Relaxed structures: P-6m2 LiPd(10-11) on P63/mmc Hf(0001)

4 cells of LiPd(10-11) on 6 of Hf(0001), with [1-210] along [1-100]; the film is strained by +0.1% and −0.1% in the plane and +0.1% along its normal. The learned potential PET-MAD placed the film on the substrate, for up to three pairs of terminations. DFT then relaxed up to 6 Å on each side of the interface, with the rest of the substrate held and the rest of the film rigid, and the same atoms of each slab alone.

The interface (30 Hf, 24 Li and 24 Pd atoms), relaxed in r2SCAN+rVV10:
78
Lattice="0 5.5126 0 -9.5482 0 0 0 0 35.84" pbc="T T F"
Hf -7.96 0.919 6.589
Hf -4.778 0.919 6.589
Hf -1.595 0.919 6.589
Hf -6.369 3.675 6.589
Hf -3.186 3.675 6.589
Hf -0.003 3.675 6.589
Hf -6.366 1.836 9.009
Hf -3.183 1.836 9.009
Hf -0.001 1.836 9.009
Hf -7.957 4.593 9.009
Hf -4.775 4.593 9.009
Hf -1.592 4.593 9.009
Hf -7.957 0.919 11.572
Hf -4.774 0.919 11.572
Hf -1.591 0.919 11.572
Hf -6.365 3.675 11.572
Hf -3.183 3.675 11.572
Hf 0 3.675 11.572
Hf -6.334 1.837 14.112
Hf -3.206 1.811 14.068
Hf -0.018 1.883 14.11
Hf -7.976 4.576 14.081
Hf -4.789 4.629 14.1
Hf -1.57 4.592 14.092
Hf -7.976 0.949 16.507
Hf -1.62 0.913 16.523
Hf -3.198 3.638 16.492
Hf -6.395 3.704 16.536
Hf -4.735 0.908 16.57
Hf -9.524 3.73 16.563
Pd -7.577 2.594 18.648
Pd -2.735 2.094 18.664
Pd -2.478 4.907 18.665
Pd -7.186 5.296 18.676
Li -0.217 0.476 19.106
Li -4.962 4.259 19.099
Li -5.29 1.594 19.241
Li -0.518 3.166 19.262
Li -3.441 0.511 20.849
Li -8.201 1.46 20.934
Li -3.422 3.248 20.925
Li -8.226 4.206 20.859
Pd -5.938 0.224 21.212
Pd -1.176 1.757 21.204
Pd -5.961 2.999 21.189
Pd -1.172 4.535 21.211
Li -2.283 0.325 23.033
Li -7.054 4.438 23.03
Li -7.033 1.68 23.051
Pd -4.481 1.682 23.146
Li -2.259 3.082 23.052
Pd -4.482 4.431 23.148
Pd -9.257 0.318 23.155
Pd -9.255 3.072 23.153
Li -5.855 0.307 24.99
Li -1.081 1.685 24.99
Li -5.855 3.063 24.99
Li -1.081 4.441 24.99
Pd -3.27 0.309 25.288
Pd -8.044 1.687 25.288
Pd -3.27 3.065 25.288
Pd -8.044 4.444 25.288
Li -9.366 0.307 27.073
Li -4.592 1.686 27.073
Li -9.366 3.064 27.073
Li -4.592 4.442 27.073
Pd -6.834 0.311 27.336
Pd -2.06 1.689 27.336
Pd -6.834 3.067 27.336
Pd -2.06 4.445 27.336
Li -3.338 0.308 29.304
Pd -0.796 0.31 29.304
Li -8.112 1.687 29.304
Pd -5.57 1.688 29.304
Li -3.338 3.065 29.304
Pd -0.796 3.066 29.304
Li -8.112 4.443 29.304
Pd -5.57 4.444 29.304

The strained slab of P-6m2 LiPd(10-11) alone (24 Li and 24 Pd atoms), relaxed in r2SCAN+rVV10:
48
Lattice="0 5.5126 0 -9.5482 0 0 0 0 24" pbc="T T F"
Li -4.762 0.299 6.617
Li -9.537 1.687 6.616
Li -4.763 3.055 6.617
Li -9.536 4.444 6.618
Pd -2.179 0.306 7.231
Pd -6.953 1.681 7.231
Pd -2.178 3.062 7.23
Pd -6.952 4.437 7.232
Li -8.317 0.305 8.844
Li -3.543 1.683 8.843
Li -8.317 3.061 8.844
Li -3.543 4.439 8.844
Pd -5.679 0.303 9.194
Pd -0.905 1.683 9.193
Pd -5.679 3.059 9.194
Pd -0.905 4.439 9.194
Li -2.275 0.305 10.899
Li -7.049 1.679 10.9
Li -2.275 3.061 10.899
Li -7.049 4.435 10.899
Pd -9.237 0.303 11.26
Pd -4.463 1.681 11.261
Pd -9.237 3.059 11.26
Pd -4.463 4.437 11.26
Li -5.821 0.3 12.995
Li -1.047 1.678 12.995
Li -5.821 3.056 12.995
Li -1.047 4.434 12.995
Pd -3.237 0.302 13.293
Pd -8.011 1.68 13.293
Pd -3.237 3.058 13.293
Pd -8.011 4.437 13.293
Li -9.333 0.3 15.078
Li -4.559 1.679 15.078
Li -9.333 3.057 15.078
Li -4.559 4.435 15.078
Pd -6.801 0.304 15.341
Pd -2.027 1.682 15.341
Pd -6.801 3.06 15.341
Pd -2.027 4.438 15.341
Li -3.305 0.301 17.309
Pd -0.763 0.303 17.309
Li -8.079 1.68 17.309
Pd -5.537 1.681 17.309
Li -3.305 3.058 17.309
Pd -0.763 3.059 17.309
Li -8.079 4.436 17.309
Pd -5.537 4.438 17.309
